Relaxed structures from a DFT study of Ga on Si's site next to interstitial C in Si (Fd-3m)

They can include metastable forms, forms that only their symmetry keeps from distorting, and reference structures, such as a clean host or a free molecule. Many lattices were held, and may come from another functional. Learned potentials proposed many of the starting structures, and made any amorphous part.

A supercell with the defect (1 C, 1 Ga and 215 Si atoms, net moment 1 μB), relaxed in r2SCAN:
217
Lattice="16.3327 0 0 0 0 16.3327 0 -16.3327 0" pbc="T T T"
Si 0.673 -15.659 0.692
Si 6.133 -15.655 0.687
Si 11.54 -15.659 0.693
Si 3.407 -12.925 0.689
Si 8.875 -12.926 0.69
Si 14.28 -12.929 0.69
Si 0.677 -10.199 0.688
Si 6.14 -10.193 0.689
Si 11.57 -10.207 0.676
Si 3.407 -7.458 0.69
Si 8.848 -7.485 0.681
Si 14.29 -7.488 0.678
Si 0.674 -4.793 0.693
Si 6.126 -4.762 0.676
Si 11.566 -4.767 0.683
Si 3.403 -2.052 0.69
Si 14.275 -2.058 0.693
Si 8.845 -2.043 0.678
Si 4.771 -14.291 2.04
Si 15.645 -14.291 2.042
Si 2.042 -11.561 2.039
Si 7.507 -11.56 2.035
Si 12.923 -11.565 2.046
Si 4.773 -8.825 2.035
Si 10.211 -8.846 2.04
Si 15.648 -8.842 2.045
Si 7.486 -6.122 2.04
Si 12.929 -6.128 2.042
Si 4.767 -3.409 2.045
Si 10.204 -3.403 2.042
Si 15.643 -3.425 2.039
Si 2.042 -0.688 2.043
Si 7.49 -0.684 2.045
Si 12.908 -0.69 2.039
Si 10.207 -14.292 2.054
Si 2.041 -6.126 2.053
Si 3.406 -15.654 3.395
Si 8.853 -15.656 3.402
Si 14.27 -15.658 3.384
Si 0.679 -12.927 3.394
Si 6.143 -12.924 3.382
Si 11.559 -12.928 3.402
Si 3.409 -10.189 3.382
Si 8.856 -10.204 3.411
Si 14.285 -10.203 3.401
Si 0.677 -7.479 3.402
Si 6.129 -7.477 3.411
Si 11.569 -7.488 3.405
Si 3.405 -4.774 3.402
Si 8.845 -4.764 3.405
Si 14.285 -4.774 3.413
Si 0.675 -2.063 3.384
Si 6.129 -2.048 3.401
Si 11.559 -2.048 3.413
Si 2.044 -14.288 4.745
Si 7.505 -14.282 4.742
Si 12.909 -14.298 4.743
Si 4.785 -11.547 4.719
Si 2.051 -8.827 4.742
Si 2.035 -3.424 4.743
Si 15.632 -0.701 4.718
Si 10.213 -11.567 4.774
Si 15.65 -11.564 4.751
Si 7.492 -8.841 4.767
Si 12.929 -8.848 4.769
Si 4.766 -6.12 4.774
Si 10.208 -6.125 4.764
Si 15.649 -6.132 4.776
Si 7.485 -3.403 4.769
Si 12.924 -3.409 4.77
Si 4.769 -0.683 4.751
Si 10.201 -0.684 4.776
Si 0.656 -15.677 6.056
Si 6.158 -15.654 6.083
Si 11.566 -15.655 6.129
Si 3.43 -12.903 6.061
Si 8.847 -12.929 6.129
Si 14.257 -12.926 6.082
Si 0.679 -10.174 6.083
Si 6.127 -10.206 6.119
Si 11.577 -10.209 6.138
Si 3.403 -7.485 6.129
Si 8.85 -7.482 6.131
Si 14.288 -7.496 6.138
Si 0.678 -4.766 6.129
Si 6.124 -4.756 6.138
Si 11.564 -4.769 6.132
Si 3.406 -2.075 6.082
Si 8.837 -2.044 6.138
Si 14.289 -2.043 6.12
Si 4.818 -14.257 7.391
Si 15.599 -14.325 7.386
Si 2.076 -11.514 7.392
Si 2.008 -0.733 7.386
Si 10.207 -14.292 7.49
Si 7.483 -11.566 7.487
Si 12.943 -11.577 7.491
Si 15.66 -8.86 7.491
Si 4.767 -8.849 7.487
Si 10.212 -8.847 7.489
Si 2.041 -6.126 7.49
Si 7.486 -6.121 7.489
Si 12.929 -6.129 7.491
Si 4.756 -3.39 7.491
Si 10.203 -3.404 7.491
Si 15.649 -3.401 7.488
Si 7.473 -0.672 7.491
Si 12.932 -0.684 7.488
Si 3.284 -15.537 8.595
Si 0.796 -13.049 8.594
Si 14.295 -15.648 8.841
Si 6.121 -12.934 8.843
Si 11.574 -12.934 8.849
Si 3.398 -10.21 8.844
Si 8.849 -10.207 8.849
Si 6.126 -7.484 8.849
Si 3.399 -4.759 8.849
Si 0.685 -2.038 8.841
Si 8.84 -15.65 8.851
Si 14.37 -10.287 8.861
Si 0.682 -7.492 8.851
Si 11.586 -7.505 8.855
Si 14.288 -4.766 8.85
Si 8.828 -4.747 8.855
Si 6.046 -1.963 8.861
Si 11.566 -2.044 8.85
C 2.042 -14.291 9.056
Si 7.48 -14.287 10.211
Si 12.937 -14.295 10.209
Si 15.796 -11.713 10.176
Si 4.775 -11.557 10.205
Si 10.212 -11.57 10.207
Si 2.045 -8.852 10.211
Si 12.974 -8.889 10.199
Si 7.495 -8.838 10.21
Si 4.763 -6.12 10.207
Si 10.208 -6.125 10.206
Si 15.653 -6.128 10.208
Si 2.037 -3.396 10.209
Si 7.443 -3.359 10.199
Si 12.921 -3.411 10.213
Si 10.204 -0.68 10.208
Si 15.64 -0.693 10.205
Si 4.62 -0.536 10.176
Ga 2.042 -14.289 10.96
Si 11.57 -15.655 11.569
Si 6.088 -15.626 11.566
Si 14.325 -12.955 11.564
Si 8.848 -12.929 11.568
Si 0.707 -10.244 11.566
Si 6.134 -10.199 11.566
Si 11.583 -10.216 11.566
Si 3.404 -7.485 11.569
Si 8.852 -7.48 11.57
Si 14.299 -7.501 11.567
Si 0.678 -4.763 11.569
Si 11.563 -4.77 11.571
Si 6.116 -4.749 11.566
Si 14.282 -2.051 11.569
Si 3.377 -2.007 11.564
Si 8.832 -2.034 11.568
Si 0.519 -15.813 11.803
Si 3.564 -12.769 11.807
Si 10.21 -14.291 12.926
Si 7.491 -11.566 12.932
Si 12.953 -11.581 12.916
Si 15.666 -8.87 12.916
Si 4.766 -8.841 12.932
Si 10.219 -8.847 12.923
Si 2.042 -6.123 12.927
Si 7.486 -6.114 12.923
Si 12.931 -6.135 12.924
Si 4.752 -3.379 12.915
Si 10.198 -3.402 12.924
Si 15.649 -3.408 12.935
Si 7.462 -0.667 12.916
Si 12.925 -0.684 12.935
Si 4.833 -14.281 13.037
Si 15.581 -14.301 13.034
Si 2.051 -11.5 13.037
Si 2.031 -0.751 13.033
Si 3.402 -15.655 14.323
Si 8.839 -15.65 14.282
Si 0.677 -12.931 14.324
Si 11.578 -12.933 14.283
Si 8.855 -10.204 14.285
Si 14.296 -10.213 14.287
Si 0.683 -7.494 14.282
Si 6.129 -7.478 14.285
Si 11.571 -7.488 14.291
Si 3.4 -4.755 14.283
Si 8.845 -4.762 14.291
Si 14.286 -4.772 14.288
Si 6.12 -2.037 14.287
Si 11.561 -2.047 14.288
Si 14.235 -15.667 14.359
Si 6.181 -12.917 14.358
Si 3.416 -10.152 14.358
Si 0.666 -2.097 14.358
Si 10.219 -11.567 15.641
Si 7.492 -8.84 15.644
Si 12.933 -8.849 15.648
Si 4.766 -6.114 15.641
Si 15.65 -6.136 15.643
Si 7.483 -3.399 15.648
Si 12.923 -3.409 15.648
Si 10.197 -0.682 15.643
Si 2.04 -14.293 15.675
Si 7.522 -14.293 15.687
Si 12.893 -14.29 15.689
Si 4.777 -11.556 15.676
Si 15.645 -11.565 15.667
Si 2.039 -8.811 15.687
Si 10.208 -6.125 15.651
Si 2.042 -3.439 15.689
Si 4.768 -0.687 15.667
Si 15.638 -0.694 15.679

A supercell with the defect (1 C, 1 Ga and 63 Si atoms, net moment 1 μB), relaxed in r2SCAN:
65
Lattice="10.8884 0 0 0 0 10.8885 0 -10.8885 0" pbc="T T T"
Ga 2.048 -3.397 0.061
Si 0.703 -10.242 0.669
Si 6.133 -10.2 0.67
Si 3.388 -7.456 0.666
Si 8.839 -7.494 0.675
Si 6.092 -4.743 0.669
Si 8.877 -2.057 0.667
Si 0.518 -4.926 0.891
Si 3.563 -1.883 0.909
Si 10.213 -8.873 2.014
Si 4.766 -8.822 2.014
Si 7.461 -6.121 2.014
Si 7.511 -0.68 2.015
Si 2.034 -6.19 2.12
Si 4.833 -3.395 2.132
Si 10.143 -3.411 2.121
Si 2.051 -0.613 2.132
Si 8.848 -10.21 3.395
Si 3.42 -10.148 3.431
Si 0.664 -7.548 3.427
Si 6.124 -7.485 3.395
Si 3.403 -4.77 3.42
Si 8.786 -4.782 3.427
Si 0.676 -2.043 3.42
Si 6.186 -2.026 3.431
Si 10.177 -6.157 4.734
Si 4.801 -0.645 4.74
Si 2.045 -8.849 4.785
Si 7.488 -8.846 4.759
Si 4.769 -6.133 4.767
Si 2.045 -3.402 4.764
Si 7.485 -3.401 4.785
Si 10.201 -0.677 4.767
Si 0.667 -10.192 6.117
Si 6.138 -10.196 6.146
Si 3.411 -7.513 6.117
Si 8.836 -7.497 6.14
Si 0.65 -4.795 6.067
Si 6.142 -4.778 6.117
Si 3.435 -2.01 6.068
Si 8.821 -2.035 6.118
Si 2.007 -6.172 7.402
Si 4.815 -3.364 7.408
Si 10.161 -3.439 7.402
Si 2.081 -0.631 7.408
Si 10.205 -8.853 7.498
Si 4.769 -8.84 7.502
Si 7.48 -6.129 7.498
Si 7.494 -0.676 7.502
Si 3.281 -4.652 8.602
Si 0.792 -2.165 8.602
Si 3.398 -10.208 8.85
Si 0.685 -7.489 8.845
Si 8.844 -4.76 8.845
Si 8.896 -10.256 8.873
Si 6.077 -7.437 8.873
Si 6.126 -2.046 8.85
C 2.038 -3.407 9.043
Si 2.043 -8.845 10.208
Si 7.488 -8.845 10.202
Si 10.194 -6.14 10.199
Si 4.641 -5.997 10.168
Si 7.488 -3.402 10.208
Si 10.336 -0.804 10.168
Si 4.776 -0.669 10.202

A supercell with the defect (1 C, 1 Ga and 63 Si atoms, net moment 1 μB), relaxed in HSE06:
65
Lattice="10.8884 0 0 0 0 10.8885 0 -10.8885 0" pbc="T T T"
Ga 2.049 -3.396 0.066
Si 0.703 -10.243 0.669
Si 6.135 -10.199 0.671
Si 3.387 -7.456 0.667
Si 8.839 -7.495 0.674
Si 6.091 -4.742 0.669
Si 8.878 -2.058 0.667
Si 0.512 -4.932 0.895
Si 3.572 -1.874 0.913
Si 10.213 -8.873 2.013
Si 4.765 -8.821 2.014
Si 7.461 -6.121 2.013
Si 7.512 -0.68 2.014
Si 2.032 -6.193 2.122
Si 4.835 -3.393 2.134
Si 10.141 -3.413 2.122
Si 2.053 -0.611 2.133
Si 8.848 -10.21 3.395
Si 3.42 -10.146 3.433
Si 0.663 -7.55 3.429
Si 6.124 -7.485 3.394
Si 3.402 -4.769 3.418
Si 8.784 -4.782 3.429
Si 0.678 -2.044 3.418
Si 6.187 -2.026 3.434
Si 10.177 -6.157 4.733
Si 4.801 -0.645 4.741
Si 2.044 -8.849 4.787
Si 7.488 -8.846 4.758
Si 4.768 -6.131 4.765
Si 2.045 -3.401 4.765
Si 7.485 -3.401 4.787
Si 10.203 -0.677 4.764
Si 0.668 -10.193 6.117
Si 6.138 -10.196 6.145
Si 3.411 -7.512 6.117
Si 8.835 -7.498 6.14
Si 0.65 -4.795 6.067
Si 6.141 -4.777 6.117
Si 3.434 -2.01 6.07
Si 8.822 -2.035 6.116
Si 2.006 -6.172 7.401
Si 4.814 -3.364 7.408
Si 10.161 -3.439 7.401
Si 2.08 -0.631 7.408
Si 10.204 -8.854 7.497
Si 4.77 -8.839 7.501
Si 7.479 -6.129 7.497
Si 7.495 -0.676 7.501
Si 3.279 -4.652 8.599
Si 0.792 -2.166 8.6
Si 3.399 -10.207 8.849
Si 0.684 -7.491 8.844
Si 8.842 -4.761 8.844
Si 6.127 -2.047 8.849
Si 8.896 -10.257 8.874
Si 6.076 -7.438 8.874
C 2.04 -3.406 9.049
Si 2.044 -8.845 10.208
Si 7.489 -8.845 10.202
Si 10.192 -6.142 10.196
Si 4.639 -5.995 10.167
Si 7.489 -3.402 10.208
Si 10.338 -0.806 10.167
Si 4.781 -0.665 10.2

A supercell with the defect (1 C, 1 Ga and 63 Si atoms, net moment 1 μB), relaxed in PBEsol:
65
Lattice="10.8884 0 0 0 0 10.8885 0 -10.8885 0" pbc="T T T"
Ga 2.047 -3.4 0.07
Si 0.702 -10.244 0.669
Si 6.13 -10.203 0.668
Si 3.392 -7.455 0.662
Si 8.839 -7.495 0.675
Si 6.09 -4.744 0.669
Si 8.878 -2.053 0.663
Si 0.504 -4.94 0.894
Si 3.572 -1.875 0.915
Si 10.213 -8.873 2.011
Si 4.766 -8.822 2.011
Si 7.461 -6.121 2.012
Si 7.511 -0.679 2.011
Si 2.038 -6.193 2.119
Si 4.835 -3.398 2.135
Si 10.141 -3.406 2.119
Si 2.048 -0.611 2.135
Si 8.847 -10.209 3.393
Si 3.422 -10.145 3.431
Si 0.662 -7.55 3.427
Si 6.125 -7.486 3.393
Si 3.4 -4.768 3.417
Si 8.785 -4.783 3.427
Si 0.678 -2.045 3.418
Si 6.189 -2.023 3.431
Si 10.179 -6.155 4.733
Si 4.802 -0.643 4.739
Si 2.047 -8.849 4.787
Si 7.488 -8.845 4.758
Si 4.768 -6.133 4.763
Si 2.045 -3.401 4.766
Si 7.485 -3.399 4.787
Si 10.2 -0.678 4.763
Si 0.662 -10.192 6.116
Si 6.139 -10.195 6.147
Si 3.414 -7.513 6.12
Si 8.837 -7.496 6.14
Si 0.652 -4.793 6.071
Si 6.142 -4.783 6.116
Si 3.435 -2.01 6.069
Si 8.82 -2.031 6.12
Si 2.007 -6.173 7.405
Si 4.817 -3.363 7.408
Si 10.16 -3.438 7.404
Si 2.081 -0.629 7.408
Si 10.203 -8.854 7.498
Si 4.772 -8.839 7.505
Si 7.48 -6.131 7.498
Si 7.495 -0.673 7.505
Si 3.279 -4.65 8.606
Si 0.794 -2.167 8.606
Si 3.398 -10.207 8.849
Si 0.687 -7.494 8.844
Si 8.84 -4.758 8.843
Si 6.128 -2.048 8.85
Si 8.898 -10.257 8.878
Si 6.076 -7.435 8.878
C 2.039 -3.406 9.052
Si 2.044 -8.846 10.21
Si 7.488 -8.846 10.201
Si 10.188 -6.146 10.189
Si 4.638 -5.991 10.163
Si 7.488 -3.402 10.21
Si 10.342 -0.807 10.163
Si 4.776 -0.67 10.195

A supercell with the defect (1 C, 1 Ga and 63 Si atoms, net moment 1 μB), relaxed in RPBE:
65
Lattice="10.8884 0 0 0 0 10.8885 0 -10.8885 0" pbc="T T T"
Ga 2.046 -3.401 0.086
Si 0.701 -10.243 0.667
Si 6.132 -10.201 0.668
Si 3.392 -7.455 0.663
Si 8.838 -7.495 0.674
Si 6.091 -4.744 0.667
Si 8.879 -2.054 0.663
Si 0.497 -4.948 0.901
Si 3.578 -1.867 0.918
Si 10.213 -8.872 2.011
Si 4.766 -8.822 2.011
Si 7.461 -6.121 2.011
Si 7.512 -0.679 2.011
Si 2.037 -6.195 2.12
Si 4.837 -3.397 2.134
Si 10.139 -3.408 2.121
Si 2.048 -0.609 2.134
Si 8.848 -10.209 3.393
Si 3.421 -10.145 3.431
Si 0.663 -7.55 3.428
Si 6.125 -7.486 3.393
Si 3.401 -4.767 3.416
Si 8.783 -4.783 3.428
Si 0.678 -2.044 3.417
Si 6.19 -2.024 3.431
Si 10.178 -6.156 4.733
Si 4.802 -0.644 4.739
Si 2.046 -8.849 4.788
Si 7.488 -8.846 4.757
Si 4.768 -6.132 4.762
Si 2.045 -3.401 4.765
Si 7.485 -3.4 4.788
Si 10.201 -0.678 4.763
Si 0.664 -10.193 6.116
Si 6.139 -10.195 6.146
Si 3.414 -7.512 6.118
Si 8.837 -7.497 6.14
Si 0.652 -4.793 6.07
Si 6.141 -4.781 6.116
Si 3.435 -2.01 6.069
Si 8.821 -2.031 6.118
Si 2.008 -6.173 7.403
Si 4.816 -3.364 7.408
Si 10.16 -3.438 7.403
Si 2.081 -0.63 7.408
Si 10.203 -8.855 7.498
Si 4.772 -8.839 7.503
Si 7.479 -6.131 7.498
Si 7.495 -0.674 7.504
Si 3.283 -4.654 8.606
Si 0.79 -2.162 8.607
Si 3.398 -10.206 8.847
Si 0.687 -7.493 8.842
Si 8.841 -4.759 8.842
Si 6.128 -2.048 8.848
Si 8.897 -10.257 8.877
Si 6.076 -7.436 8.877
C 2.037 -3.407 9.052
Si 2.044 -8.846 10.209
Si 7.488 -8.846 10.2
Si 10.188 -6.146 10.189
Si 4.639 -5.994 10.163
Si 7.489 -3.402 10.209
Si 10.339 -0.805 10.163
Si 4.778 -0.668 10.194
